Relaxed structures from a DFT study of Si on C's site near the interface of SiO2 on 4H-SiC(11-20)

They can include metastable forms and reference structures, such as a clean host or a free molecule. Learned potentials proposed many of the starting structures, and made any amorphous part.

A periodic cell (C79H4O57Si107, charge -1, net moment 1 μB), relaxed in r2SCAN:
247
Lattice="10.6618 0 0 0 10.0772 0 0.455 0.5969 26.1351" pbc="T T T"
Si 2.915 0.184 0.552
C 8.128 2.019 0.622
C 2.977 2.115 0.639
C 6.457 9.463 0.645
C 4.61 7.024 0.707
Si 6.377 7.565 0.706
Si 8.162 0.123 0.778
Si 1.039 2.55 0.801
Si 6.362 2.654 0.839
C 0.961 4.474 0.814
C 6.359 4.528 0.846
Si 4.594 5.153 0.762
C 10.014 7.11 0.816
Si 1.13 7.752 0.803
Si 9.952 5.257 0.862
Si 0.123 0.106 2.179
Si 5.466 0.111 2.198
Si 3.744 2.667 2.233
Si 9.066 2.66 2.211
C 3.687 9.595 2.19
C 5.496 1.997 2.326
C 3.713 4.545 2.287
C 9.037 4.549 2.327
Si 1.929 5.159 2.289
Si 7.267 5.169 2.345
C 1.97 7.041 2.345
C 7.279 7.052 2.271
Si 3.713 7.69 2.256
Si 9.049 7.713 2.293
C 8.994 9.585 2.31
C 0.149 2.022 2.362
Si 2.804 0.144 3.745
Si 8.133 0.147 3.807
C 2.821 2.037 3.774
C 8.155 2.039 3.782
Si 6.381 2.644 3.83
Si 1.038 2.659 3.833
C 1.046 4.545 3.844
Si 4.594 5.182 3.812
Si 9.937 5.174 3.841
C 4.614 7.079 3.8
C 9.937 7.073 3.825
Si 1.057 7.703 3.819
Si 6.382 7.696 3.795
C 1.039 9.584 3.785
C 6.36 9.576 3.77
C 6.364 4.536 3.852
Si 0.155 0.143 5.314
Si 5.47 0.135 5.31
Si 3.704 2.656 5.315
Si 9.044 2.658 5.326
C 3.707 4.547 5.348
C 7.271 7.072 5.34
Si 3.71 7.703 5.323
Si 9.045 7.702 5.342
C 3.696 9.589 5.308
C 9.033 9.59 5.341
C 0.153 2.034 5.373
C 5.481 2.028 5.356
C 9.039 4.546 5.367
Si 1.935 5.184 5.354
Si 7.265 5.177 5.36
C 1.939 7.075 5.364
Si 2.811 10.219 6.846
C 2.814 2.036 6.861
C 8.144 2.036 6.869
Si 1.038 2.661 6.888
Si 6.369 2.657 6.879
C 1.045 4.55 6.896
C 6.373 4.547 6.894
Si 4.599 5.18 6.872
Si 9.934 5.181 6.883
C 4.603 7.075 6.863
C 9.935 7.076 6.882
Si 1.048 7.703 6.879
Si 6.377 7.7 6.861
C 1.036 9.589 6.873
C 6.368 9.587 6.858
Si 8.146 10.22 6.863
C 5.475 2.036 8.418
C 10.806 2.04 8.432
Si 3.7 2.66 8.39
Si 9.033 2.663 8.399
C 3.71 4.548 8.412
C 9.042 4.551 8.416
Si 1.937 5.183 8.418
Si 7.267 5.182 8.412
C 1.94 7.078 8.419
C 7.271 7.077 8.402
Si 3.714 7.7 8.388
Si 9.046 7.703 8.405
C 3.702 9.588 8.392
C 9.033 9.591 8.405
Si 0.148 10.223 8.402
Si 5.477 10.219 8.391
C 2.804 2.033 9.921
C 8.135 2.039 9.934
Si 4.604 5.18 9.938
Si 9.938 5.185 9.936
C 4.612 7.073 9.918
C 9.944 7.079 9.942
Si 1.053 7.706 9.944
Si 6.386 7.703 9.926
C 1.032 9.596 9.947
C 6.365 9.592 9.935
Si 2.809 10.218 9.924
Si 8.141 10.222 9.93
Si 1.032 2.666 9.961
Si 6.361 2.662 9.95
C 1.05 4.553 9.963
C 6.379 4.551 9.953
Si 3.685 2.657 11.443
Si 3.724 7.691 11.439
C 5.457 2.042 11.494
C 10.79 2.057 11.52
Si 9.02 2.667 11.456
C 3.715 4.539 11.474
C 9.055 4.556 11.47
Si 1.951 5.189 11.491
Si 7.277 5.184 11.475
C 1.95 7.081 11.479
C 7.301 7.08 11.457
Si 9.072 7.712 11.472
C 3.697 9.58 11.465
C 9.027 9.597 11.468
Si 5.46 10.228 11.463
Si 10.802 10.234 11.479
C 2.752 2.014 12.924
C 4.667 7.015 12.915
C 8.089 2.02 12.971
Si 6.342 2.666 13.041
C 6.395 4.548 13.03
Si 4.614 5.138 13.011
Si 9.972 5.213 12.977
C 9.976 7.093 13.021
Si 1.094 7.722 13.026
Si 6.403 7.716 12.96
C 1.02 9.595 13.014
C 6.324 9.607 12.995
Si 2.784 10.213 12.991
Si 8.101 10.201 12.992
Si 1.037 2.706 13.058
C 1.101 4.604 13.068
Si 3.581 2.576 14.446
Si 8.983 2.715 14.388
Si 3.876 7.663 14.41
C 9.055 4.589 14.477
Si 7.305 5.278 14.501
C 7.28 7.137 14.506
Si 9.041 7.673 14.546
C 3.745 9.507 14.477
C 9.003 9.531 14.477
Si 10.708 10.199 14.497
C 5.369 2.021 14.573
C 10.722 2.013 14.55
C 3.74 4.479 14.592
Si 2.006 5.308 14.623
C 2.091 7.194 14.563
Si 5.47 10.205 14.579
H 8.52 9.916 15.383
H 2.88 2.072 15.643
O 4.778 7.251 15.748
O 3.087 9.492 15.803
O 6.219 9.452 15.838
O 8.413 2.303 15.877
O 5.478 2.673 15.89
O 0.975 5.03 15.857
O 6.459 4.981 15.868
Si 10.023 5.262 15.932
O 9.709 6.878 15.876
O 0.58 9.478 15.86
O 0.323 2.4 15.959
Si 5.005 4.268 15.981
Si 6.317 7.806 15.967
Si 1.811 8.431 15.967
Si 9.639 2.721 16.875
O 9.59 4.332 17.212
O 4.346 4.636 17.387
O 6.987 7.474 17.408
O 1.706 7.716 17.399
O 9.542 1.825 18.178
Si 7.077 8.127 18.899
Si 4.522 4.532 18.977
Si 1.587 8.1 18.96
O 8.394 9.062 19.043
O 5.688 8.922 19.052
O 0.363 9.108 19.218
O 6.081 4.484 19.364
O 3.022 8.674 19.367
O 3.866 3.181 19.486
Si 9.252 2.163 19.727
O 3.781 5.796 19.653
O 4.236 0.737 19.878
O 1.34 6.788 19.863
O 7.718 2.545 19.967
Si 4.401 9.231 19.956
Si 9.655 9.364 20.03
O 10.21 3.392 20.135
O 7.193 7.064 20.095
O 1.755 1.965 20.174
Si 3.359 1.963 20.385
O 9.589 0.819 20.53
Si 6.843 3.735 20.584
Si 2.486 5.947 20.628
Si 0.953 3.194 20.892
O 1.849 4.518 20.906
O 7.737 4.853 21.311
O 9.629 8.498 21.386
Si 7.116 6.324 21.526
O 4.619 8.671 21.453
O 5.815 3.196 21.675
O 3.588 2.038 21.989
O 2.989 6.664 21.991
O 5.584 6.294 22.054
O 0.663 2.843 22.392
Si 4.407 7.36 22.388
Si 5.002 2.298 22.732
O 7.986 7.006 22.68
Si 8.875 8.334 22.805
O 5.858 0.972 23.029
O 7.917 9.569 23.157
O 4.47 7.793 23.93
Si 7.155 0.671 23.956
O 8.12 1.973 23.986
Si 0.957 2.884 23.957
O 9.95 8.063 23.971
O 4.716 3.05 24.108
O 1.148 1.339 24.334
O 2.263 3.797 24.349
O 10.237 3.498 24.521
O 7.719 4.463 24.485
Si 8.714 3.176 24.904
Si 3.684 3.665 25.187
Si 4.037 8.255 25.422
Si 10.159 8.694 25.43
O 6.518 10.437 25.421
O 7.503 7.345 25.513
O 1.006 9.349 25.461
O 4.027 9.889 25.491
O 4.288 5.139 25.564
Si 7.821 5.71 25.557
O 9.253 10.038 25.586
O 9.424 5.584 25.741
H 6.077 2.796 25.803
O 2.585 7.623 25.789
Si 1.23 0.917 25.951
H 1.896 5.473 26.055

A periodic cell (C79H4O57Si107, charge -1, net moment 1 μB), relaxed in r2SCAN:
247
Lattice="10.6618 0 0 0 10.0772 0 0.455 0.5969 26.1351" pbc="T T T"
C 8.075 2.086 0.599
C 4.517 7.066 0.617
Si 6.334 7.59 0.638
C 6.45 9.479 0.581
Si 8.198 0.196 0.688
C 2.732 2.119 0.75
Si 4.553 5.145 0.747
C 10.062 7.22 0.732
Si 6.313 2.694 0.821
C 0.898 4.54 0.84
C 6.329 4.573 0.836
Si 9.908 5.344 0.803
Si 1.212 7.553 0.793
Si 0.944 2.686 0.867
Si 2.305 0.246 0.954
Si 5.422 0.141 2.141
Si 8.998 2.734 2.185
C 7.269 7.111 2.216
Si 3.692 7.717 2.221
Si 9.068 7.785 2.218
C 3.62 9.602 2.201
C 9.091 9.669 2.227
Si 0.254 0.258 2.312
C 5.429 2.028 2.305
Si 3.666 2.677 2.254
C 3.679 4.565 2.293
C 9.007 4.63 2.295
Si 1.902 5.167 2.316
Si 7.239 5.227 2.321
C 0.081 2.123 2.394
C 1.966 7.045 2.375
C 6.361 9.62 3.718
Si 2.805 0.162 3.803
Si 8.151 0.2 3.752
C 2.782 2.06 3.809
C 8.116 2.091 3.762
Si 6.338 2.678 3.809
C 6.343 4.575 3.834
Si 4.576 5.214 3.805
Si 9.906 5.223 3.82
C 4.607 7.112 3.768
C 9.915 7.123 3.789
Si 1.034 7.734 3.836
Si 6.379 7.738 3.755
Si 1.004 2.708 3.867
C 1.017 4.585 3.863
C 1.036 9.612 3.872
Si 5.48 0.172 5.293
C 5.461 2.064 5.349
Si 3.684 2.689 5.33
Si 9.014 2.698 5.317
C 3.691 4.582 5.348
Si 7.244 5.213 5.345
C 7.255 7.111 5.314
Si 3.709 7.731 5.312
Si 9.027 7.742 5.318
C 3.71 9.616 5.331
C 9.014 9.632 5.319
Si 0.134 0.175 5.364
C 0.123 2.067 5.389
C 9.019 4.587 5.351
Si 1.92 5.22 5.365
C 1.931 7.11 5.364
Si 6.369 7.733 6.847
C 6.362 9.62 6.847
Si 2.808 0.173 6.863
Si 8.133 0.179 6.854
C 2.798 2.068 6.872
C 8.127 2.072 6.864
Si 1.021 2.695 6.9
Si 6.353 2.692 6.873
C 1.03 4.584 6.901
C 6.36 4.582 6.884
Si 4.587 5.212 6.871
Si 9.917 5.217 6.873
C 4.595 7.105 6.854
C 9.922 7.114 6.863
Si 1.039 7.737 6.884
C 1.03 9.622 6.898
C 5.465 2.068 8.414
C 10.794 2.072 8.44
Si 3.689 2.691 8.398
Si 9.02 2.696 8.398
C 3.7 4.58 8.412
C 9.031 4.585 8.408
Si 1.926 5.214 8.423
Si 7.257 5.214 8.405
C 1.932 7.109 8.418
C 7.262 7.109 8.389
Si 3.707 7.73 8.386
Si 9.037 7.736 8.395
C 3.697 9.617 8.4
C 9.025 9.624 8.397
Si 5.471 10.25 8.387
Si 10.801 10.255 8.42
C 2.796 2.063 9.926
C 8.127 2.07 9.934
Si 6.353 2.692 9.948
C 6.372 4.58 9.947
Si 4.597 5.209 9.939
Si 9.93 5.215 9.933
C 4.605 7.102 9.913
C 9.936 7.11 9.933
Si 1.046 7.735 9.948
Si 6.38 7.733 9.92
C 6.359 9.621 9.929
Si 2.803 10.247 9.933
Si 8.135 10.252 9.928
Si 1.024 2.696 9.971
C 1.042 4.583 9.966
C 1.026 9.626 9.957
Si 3.679 2.685 11.449
C 7.295 7.108 11.449
Si 3.719 7.718 11.44
C 5.452 2.07 11.49
C 10.784 2.086 11.528
Si 9.014 2.696 11.46
C 3.71 4.567 11.475
C 9.05 4.585 11.466
Si 1.946 5.216 11.495
Si 7.272 5.212 11.47
C 1.945 7.109 11.479
Si 9.066 7.74 11.469
C 3.692 9.607 11.468
C 9.022 9.625 11.466
Si 5.455 10.255 11.462
Si 10.796 10.262 11.491
C 2.747 2.04 12.929
C 4.663 7.041 12.912
C 8.089 2.047 12.975
Si 6.341 2.691 13.037
C 6.393 4.574 13.024
Si 4.611 5.164 13.013
Si 9.97 5.239 12.977
C 9.971 7.12 13.016
Si 1.09 7.748 13.031
Si 6.399 7.742 12.957
C 1.014 9.622 13.023
C 6.322 9.631 12.991
Si 2.779 10.239 12.997
Si 8.098 10.228 12.994
Si 1.031 2.732 13.072
C 1.1 4.63 13.07
Si 3.582 2.6 14.449
Si 8.98 2.74 14.4
Si 3.872 7.687 14.41
C 9.056 4.614 14.474
Si 7.309 5.305 14.493
C 7.278 7.164 14.5
Si 9.038 7.698 14.545
C 3.74 9.53 14.479
C 9 9.556 14.48
Si 10.706 10.222 14.513
C 5.37 2.04 14.562
C 10.719 2.037 14.571
C 3.744 4.502 14.596
Si 2.006 5.332 14.628
C 2.089 7.217 14.564
Si 5.466 10.226 14.576
H 8.513 9.938 15.385
H 2.886 2.095 15.648
O 4.776 7.272 15.744
O 3.084 9.514 15.804
O 6.214 9.476 15.835
O 8.404 2.334 15.887
O 5.494 2.688 15.875
O 0.972 5.049 15.856
O 6.471 5.001 15.859
Si 10.021 5.286 15.935
O 9.708 6.903 15.871
O 0.577 9.489 15.871
O 0.307 2.42 15.984
Si 5.024 4.28 15.979
Si 6.314 7.829 15.968
Si 1.812 8.447 15.98
Si 9.621 2.75 16.903
O 9.581 4.367 17.216
O 4.401 4.618 17.399
O 6.981 7.496 17.404
O 1.725 7.715 17.4
O 9.5 1.874 18.212
Si 7.159 8.09 18.914
Si 4.542 4.41 18.983
Si 1.647 8.018 18.985
O 8.481 9.025 18.999
O 5.78 8.863 19.21
O 0.453 9.053 19.284
O 3.876 3.021 19.372
O 6.084 4.364 19.432
O 3.119 8.499 19.387
O 3.773 5.651 19.653
Si 9.24 2.124 19.788
O 1.355 6.685 19.841
O 4.195 0.611 19.974
O 7.392 6.973 20.041
Si 9.711 9.316 20.033
O 7.693 2.426 20.079
Si 4.438 9.12 20.056
O 1.722 1.879 20.168
O 10.188 3.322 20.265
Si 3.323 1.886 20.357
O 9.631 0.763 20.528
Si 2.474 5.806 20.613
Si 6.857 3.658 20.674
O 1.831 4.398 20.899
Si 0.942 3.066 21.007
O 7.836 4.768 21.307
O 9.611 8.474 21.397
Si 7.246 6.253 21.48
O 4.615 8.547 21.558
O 5.855 3.205 21.831
O 3.569 2.107 21.937
O 5.676 6.17 21.859
O 3.021 6.5 21.97
Si 4.47 7.129 22.335
O 0.782 2.688 22.496
O 8.028 6.97 22.69
Si 4.939 2.256 22.755
Si 8.884 8.332 22.833
O 5.734 0.865 22.96
O 7.869 9.526 23.203
Si 6.997 0.599 23.928
O 4.617 7.237 23.936
O 1.545 1.112 24.026
O 10.026 8.181 23.961
O 7.87 1.94 24.059
Si 0.897 2.676 24.15
O 4.616 2.856 24.202
O 10.032 3.397 24.177
O 2.187 3.747 24.401
O 7.622 4.49 24.466
O 3.39 9.359 24.537
Si 8.609 3.175 24.821
Si 2.002 10.083 25.093
Si 3.573 3.553 25.225
Si 3.913 7.959 25.196
Si 10.484 8.931 25.327
O 6.317 10.326 25.388
Si 7.782 5.734 25.517
O 7.451 7.359 25.466
O 4.251 4.999 25.626
O 9.465 10.197 25.561
O 9.397 5.617 25.686
O 2.468 7.335 25.709
H 6.009 2.824 25.804
O 0.657 2.42 25.87
H 1.87 5.451 26.072

A periodic cell (C79H4O57Si107, charge -2), relaxed in r2SCAN:
247
Lattice="10.6618 0 0 0 10.0772 0 0.455 0.5969 26.1351" pbc="T T T"
Si 0.864 9.57 0.366
Si 2.935 0.152 0.566
C 2.89 2.05 0.647
C 8.065 2.056 0.594
C 6.467 9.425 0.582
Si 8.149 0.161 0.694
Si 4.547 5.121 0.748
C 4.558 7.002 0.679
Si 6.362 7.534 0.671
Si 1.023 2.573 0.807
Si 6.318 2.651 0.838
C 0.934 4.432 0.828
Si 1.055 7.436 0.765
C 6.304 4.518 0.86
Si 9.891 5.216 0.87
C 10.016 6.966 0.896
Si 5.465 0.073 2.176
Si 3.704 2.618 2.23
Si 8.991 2.654 2.187
Si 3.691 7.647 2.24
Si 9.049 7.66 2.209
C 3.686 9.553 2.196
Si 10.689 0.155 2.318
C 0.095 2.03 2.339
C 5.455 1.962 2.326
C 3.677 4.495 2.288
C 8.975 4.504 2.348
Si 1.897 5.107 2.302
Si 7.225 5.147 2.342
C 1.969 6.972 2.336
C 7.243 7.028 2.259
C 8.944 9.575 2.268
Si 2.78 0.108 3.737
Si 8.089 0.109 3.784
C 2.776 2.002 3.777
C 8.11 1.998 3.779
Si 0.993 2.636 3.83
Si 6.341 2.612 3.825
Si 4.561 5.144 3.807
Si 9.885 5.158 3.827
C 4.588 7.04 3.796
C 9.885 7.054 3.841
Si 1.006 7.649 3.788
Si 6.359 7.657 3.778
C 1.007 9.545 3.796
C 6.328 9.539 3.767
C 1 4.512 3.852
C 6.326 4.503 3.86
Si 3.666 2.623 5.313
Si 9.001 2.626 5.314
C 7.237 7.039 5.342
Si 3.677 7.665 5.311
Si 9.011 7.669 5.341
C 3.663 9.554 5.308
C 8.998 9.558 5.334
Si 0.119 10.18 5.327
Si 5.437 10.178 5.301
C 0.114 1.996 5.369
C 5.442 1.994 5.359
C 3.668 4.513 5.351
C 9.004 4.514 5.371
Si 7.231 5.145 5.357
Si 1.896 5.153 5.35
C 1.903 7.045 5.353
Si 2.78 10.185 6.844
C 2.778 2.002 6.865
C 8.109 2.005 6.87
Si 1.003 2.629 6.882
Si 6.333 2.626 6.876
C 1.01 4.518 6.899
C 6.338 4.515 6.898
Si 4.564 5.147 6.868
Si 9.897 5.151 6.879
C 4.568 7.042 6.863
C 9.901 7.045 6.893
Si 1.014 7.667 6.871
Si 6.344 7.666 6.855
C 1.005 9.555 6.88
C 6.334 9.554 6.857
Si 8.112 10.188 6.854
C 5.443 2.004 8.422
C 10.774 2.008 8.433
Si 3.667 2.628 8.39
Si 8.999 2.632 8.397
C 3.678 4.517 8.417
C 9.009 4.52 8.42
Si 1.904 5.151 8.417
Si 7.235 5.151 8.411
C 1.909 7.046 8.418
C 7.239 7.046 8.406
Si 3.683 7.667 8.386
Si 9.015 7.671 8.405
C 3.672 9.555 8.395
C 9.001 9.56 8.405
Si 5.447 10.187 8.389
Si 10.777 10.191 8.403
C 2.774 2.003 9.927
C 8.105 2.009 9.939
Si 4.575 5.149 9.94
Si 9.907 5.155 9.935
C 4.582 7.042 9.922
C 9.914 7.049 9.947
Si 1.023 7.674 9.943
Si 6.356 7.672 9.928
C 6.335 9.562 9.938
Si 2.78 10.187 9.925
Si 8.112 10.191 9.929
Si 1.002 2.635 9.961
Si 6.331 2.631 9.951
C 1.02 4.523 9.967
C 6.35 4.52 9.958
C 1.003 9.565 9.951
Si 3.656 2.627 11.448
Si 3.697 7.66 11.444
C 5.429 2.013 11.499
C 10.762 2.028 11.526
Si 8.992 2.639 11.459
C 3.689 4.51 11.482
C 9.028 4.527 11.473
Si 1.924 5.158 11.493
Si 7.249 5.155 11.476
C 1.923 7.051 11.482
C 7.273 7.052 11.464
Si 9.044 7.683 11.475
C 3.669 9.55 11.469
C 8.998 9.569 11.471
Si 5.432 10.198 11.466
Si 10.774 10.204 11.483
C 2.726 1.985 12.934
C 4.642 6.985 12.923
C 8.065 1.994 12.978
Si 6.317 2.638 13.044
C 6.371 4.521 13.034
Si 4.59 5.109 13.02
Si 9.949 5.186 12.977
C 9.95 7.066 13.023
Si 1.07 7.693 13.03
Si 6.377 7.688 12.971
C 0.993 9.568 13.019
C 6.297 9.578 13
Si 2.758 10.183 12.996
Si 8.074 10.175 12.994
Si 1.01 2.677 13.067
C 1.078 4.575 13.071
Si 8.958 2.69 14.397
Si 3.856 7.633 14.423
Si 3.558 2.547 14.456
C 9.035 4.566 14.475
Si 7.288 5.254 14.501
C 7.256 7.115 14.521
Si 9.016 7.65 14.547
C 3.717 9.476 14.483
C 8.977 9.507 14.479
Si 10.684 10.171 14.506
C 5.346 1.99 14.575
C 10.696 1.987 14.566
C 3.722 4.449 14.61
Si 1.985 5.278 14.627
C 2.07 7.161 14.565
Si 5.443 10.174 14.585
H 8.495 9.89 15.386
H 2.86 2.039 15.652
O 4.762 7.226 15.761
O 6.193 9.431 15.847
O 3.054 9.455 15.805
O 8.383 2.29 15.886
O 5.464 2.636 15.892
O 6.455 4.945 15.868
O 0.951 5.002 15.856
Si 10.002 5.247 15.93
O 9.691 6.861 15.873
O 0.553 9.438 15.861
O 0.284 2.378 15.977
Si 5.003 4.233 15.999
Si 6.3 7.786 16.002
Si 1.781 8.386 15.976
Si 9.601 2.72 16.894
O 9.555 4.335 17.21
O 4.409 4.597 17.426
O 1.66 7.663 17.404
O 6.959 7.479 17.454
O 9.486 1.875 18.219
Si 1.757 8.239 18.92
Si 7.232 8.161 18.927
O 8.598 9.039 18.887
Si 4.611 4.573 19.022
O 3.261 8.792 18.983
O 5.92 9.054 19.193
O 0.559 9.292 19.162
O 6.159 4.555 19.451
O 3.959 3.239 19.57
O 3.886 5.889 19.609
Si 9.248 2.205 19.788
O 4.277 0.785 19.911
Si 4.494 9.286 19.894
Si 9.801 9.421 19.931
O 1.592 7.115 20.048
O 7.722 2.586 20.075
O 7.425 7.133 20.146
O 1.794 2.037 20.182
O 10.211 3.405 20.209
Si 3.39 2.008 20.418
O 9.605 0.831 20.514
O 1.797 4.649 20.545
Si 2.608 6 20.619
Si 6.894 3.811 20.701
Si 1.005 3.295 20.902
O 9.752 8.526 21.252
O 7.845 4.907 21.39
O 4.453 8.604 21.352
Si 7.392 6.435 21.618
O 5.861 3.281 21.794
O 3.625 2.072 22.01
O 3.212 6.412 22.064
O 5.864 6.51 22.145
O 0.977 3.162 22.435
Si 4.507 7.351 22.386
O 8.385 7.059 22.729
Si 5.037 2.282 22.761
Si 9.129 8.504 22.755
O 5.822 0.888 22.954
O 7.971 9.599 23.052
O 0.524 1.15 23.676
O 10.357 8.717 23.778
Si 7.131 0.63 23.898
O 7.889 2.048 23.941
O 4.491 7.861 23.901
Si 0.782 2.788 24.037
O 9.981 3.554 24.098
O 4.742 2.94 24.181
O 2.253 3.626 24.376
O 7.547 4.521 24.458
Si 10.674 10.064 24.67
Si 8.589 3.244 24.799
Si 3.646 3.585 25.179
Si 3.986 8.246 25.388
O 6.489 10.337 25.355
O 9.234 10.341 25.408
O 7.444 7.313 25.48
O 4.005 9.888 25.47
O 4.243 5.067 25.572
Si 7.77 5.703 25.562
O 2.506 7.579 25.609
O 0.671 2.451 25.752
H 6.01 2.761 25.834
O 9.355 5.437 25.763
H 1.864 5.417 26.057

A periodic cell (C79H4O57Si107, charge -2), relaxed in r2SCAN:
247
Lattice="10.6618 0 0 0 10.0772 0 0.455 0.5969 26.1351" pbc="T T T"
C 8.074 2.082 0.601
C 4.508 7.07 0.618
Si 6.325 7.585 0.644
C 6.441 9.475 0.59
Si 8.191 0.188 0.692
C 10.091 7.224 0.749
C 2.745 2.114 0.759
Si 6.314 2.694 0.831
C 6.333 4.572 0.847
Si 4.552 5.152 0.751
Si 9.935 5.364 0.806
Si 1.279 7.665 0.83
Si 2.254 0.18 0.921
Si 0.965 2.684 0.868
C 0.908 4.533 0.86
Si 5.407 0.135 2.141
Si 3.665 2.671 2.246
Si 9.009 2.733 2.18
C 7.271 7.108 2.221
Si 3.674 7.712 2.223
Si 9.08 7.777 2.208
C 3.612 9.598 2.203
C 9.09 9.663 2.23
Si 0.265 0.241 2.286
C 5.433 2.022 2.312
C 3.689 4.556 2.302
C 9.014 4.628 2.297
Si 1.905 5.158 2.329
Si 7.248 5.224 2.325
C 0.083 2.112 2.392
C 1.976 6.999 2.415
Si 8.153 0.194 3.745
C 6.361 9.615 3.721
Si 2.803 0.157 3.789
C 2.783 2.053 3.813
C 8.119 2.085 3.765
Si 6.341 2.673 3.807
C 6.347 4.568 3.841
Si 4.579 5.211 3.803
Si 9.912 5.214 3.819
C 4.614 7.107 3.776
C 9.918 7.114 3.797
Si 1.042 7.716 3.834
Si 6.38 7.733 3.753
Si 1.003 2.694 3.862
C 1.015 4.564 3.878
C 1.037 9.601 3.868
Si 5.478 0.164 5.287
Si 3.684 2.682 5.324
Si 9.017 2.69 5.312
Si 7.247 5.207 5.343
C 7.258 7.104 5.32
Si 3.71 7.723 5.309
Si 9.03 7.734 5.315
C 3.708 9.609 5.332
C 9.014 9.623 5.322
Si 0.136 0.163 5.353
C 0.123 2.053 5.393
C 5.462 2.056 5.353
C 3.694 4.574 5.353
C 9.021 4.579 5.358
Si 1.921 5.21 5.363
C 1.933 7.1 5.379
Si 8.134 0.17 6.848
Si 6.37 7.725 6.844
C 6.362 9.613 6.85
Si 2.809 0.165 6.856
C 2.799 2.06 6.876
C 8.128 2.064 6.867
Si 1.022 2.686 6.895
Si 6.354 2.684 6.87
C 1.031 4.574 6.908
C 6.361 4.574 6.889
Si 4.588 5.205 6.868
Si 9.919 5.209 6.871
C 4.597 7.098 6.86
C 9.925 7.106 6.87
Si 1.041 7.728 6.884
C 1.03 9.614 6.9
C 5.465 2.06 8.417
C 10.794 2.064 8.443
Si 3.689 2.683 8.394
Si 9.021 2.688 8.395
C 3.701 4.572 8.416
C 9.032 4.577 8.412
Si 1.927 5.206 8.422
Si 7.258 5.207 8.403
C 1.933 7.101 8.426
C 7.264 7.101 8.394
Si 3.709 7.722 8.384
Si 9.038 7.728 8.393
C 3.697 9.61 8.402
C 9.025 9.616 8.4
Si 5.471 10.242 8.383
Si 10.802 10.247 8.415
C 2.796 2.055 9.929
C 8.128 2.062 9.936
Si 6.353 2.684 9.945
Si 4.598 5.202 9.937
Si 9.93 5.208 9.931
C 4.606 7.095 9.918
C 9.938 7.102 9.937
Si 1.047 7.728 9.947
Si 6.381 7.725 9.919
C 6.359 9.614 9.931
Si 2.804 10.24 9.929
Si 8.135 10.244 9.925
Si 1.024 2.688 9.968
C 1.043 4.576 9.97
C 6.373 4.573 9.95
C 1.026 9.618 9.959
Si 3.679 2.678 11.447
Si 3.72 7.711 11.44
C 5.452 2.063 11.491
C 10.784 2.078 11.531
Si 9.015 2.689 11.458
C 3.711 4.56 11.477
C 9.051 4.578 11.469
Si 1.946 5.209 11.494
Si 7.273 5.205 11.469
C 1.946 7.102 11.484
C 7.296 7.101 11.453
Si 9.067 7.733 11.468
C 3.693 9.6 11.469
C 9.022 9.618 11.467
Si 5.456 10.248 11.459
Si 10.797 10.255 11.487
C 2.747 2.033 12.93
C 4.664 7.034 12.915
C 8.089 2.04 12.975
Si 6.341 2.684 13.035
C 6.394 4.568 13.026
Si 4.612 5.157 13.012
Si 9.971 5.232 12.977
C 9.972 7.113 13.019
Si 1.091 7.741 13.031
Si 6.4 7.735 12.958
C 1.015 9.615 13.023
C 6.322 9.624 12.991
Si 2.78 10.232 12.995
Si 8.098 10.22 12.992
Si 1.031 2.725 13.071
C 1.101 4.624 13.073
Si 3.582 2.594 14.448
Si 8.98 2.733 14.399
Si 3.873 7.68 14.412
C 9.056 4.608 14.474
Si 7.309 5.298 14.493
C 7.278 7.158 14.504
Si 9.038 7.691 14.546
C 3.74 9.524 14.477
C 9 9.55 14.479
Si 10.706 10.216 14.509
C 5.37 2.034 14.56
C 10.718 2.031 14.57
C 3.745 4.496 14.598
Si 2.007 5.326 14.629
C 2.09 7.211 14.568
Si 5.467 10.22 14.573
H 8.515 9.933 15.384
H 2.889 2.09 15.649
O 4.777 7.269 15.747
O 3.085 9.511 15.803
O 6.214 9.472 15.835
O 8.403 2.327 15.885
O 5.498 2.68 15.873
O 0.972 5.042 15.858
O 6.474 4.994 15.86
Si 10.021 5.278 15.935
O 9.708 6.894 15.873
O 0.578 9.488 15.868
O 0.305 2.411 15.984
Si 5.027 4.272 15.979
Si 6.316 7.825 15.974
Si 1.813 8.445 15.979
Si 9.618 2.738 16.903
O 9.58 4.356 17.215
O 4.406 4.611 17.397
O 6.981 7.499 17.412
O 1.719 7.724 17.402
O 9.491 1.857 18.208
Si 7.155 8.094 18.927
Si 4.551 4.427 18.986
Si 1.648 8.065 18.983
O 8.476 9.029 19.011
O 5.779 8.873 19.209
O 0.439 9.082 19.273
O 3.884 3.041 19.381
O 6.092 4.374 19.436
O 3.117 8.575 19.352
O 3.802 5.701 19.622
Si 9.237 2.125 19.786
O 1.377 6.744 19.855
O 4.235 0.64 20.003
Si 9.705 9.323 20.049
O 7.693 2.438 20.07
O 7.382 6.977 20.051
Si 4.441 9.142 20.062
O 1.737 1.871 20.176
O 10.195 3.321 20.235
Si 3.338 1.904 20.376
O 9.621 0.771 20.539
Si 2.496 5.831 20.582
Si 6.86 3.666 20.684
O 1.846 4.411 20.736
Si 0.96 3.095 20.97
O 7.841 4.777 21.308
O 9.619 8.479 21.408
Si 7.248 6.26 21.497
O 4.591 8.532 21.546
O 5.865 3.204 21.837
O 3.575 2.14 21.949
O 5.68 6.177 21.878
O 3.03 6.465 21.968
Si 4.462 7.126 22.357
O 0.842 2.85 22.48
O 8.043 6.975 22.693
Si 4.946 2.262 22.776
Si 8.896 8.339 22.857
O 5.726 0.859 22.958
O 7.864 9.529 23.195
Si 6.987 0.592 23.937
O 1.484 1.135 23.95
O 4.595 7.256 23.947
O 10.03 8.185 23.979
O 7.84 1.944 24.065
Si 0.902 2.707 24.139
O 10.005 3.361 24.131
O 4.63 2.858 24.219
O 2.212 3.756 24.409
O 7.625 4.493 24.475
O 3.332 9.357 24.506
Si 8.602 3.168 24.827
Si 1.963 10.142 25.071
Si 3.855 7.973 25.207
Si 3.583 3.552 25.255
Si 10.511 8.944 25.349
O 6.309 10.313 25.391
Si 7.796 5.731 25.535
O 7.453 7.354 25.474
O 4.276 5.001 25.623
O 9.441 10.186 25.563
O 9.41 5.605 25.697
O 2.45 7.305 25.728
O 0.647 2.474 25.85
H 6.012 2.824 25.814
H 1.891 5.466 26.106
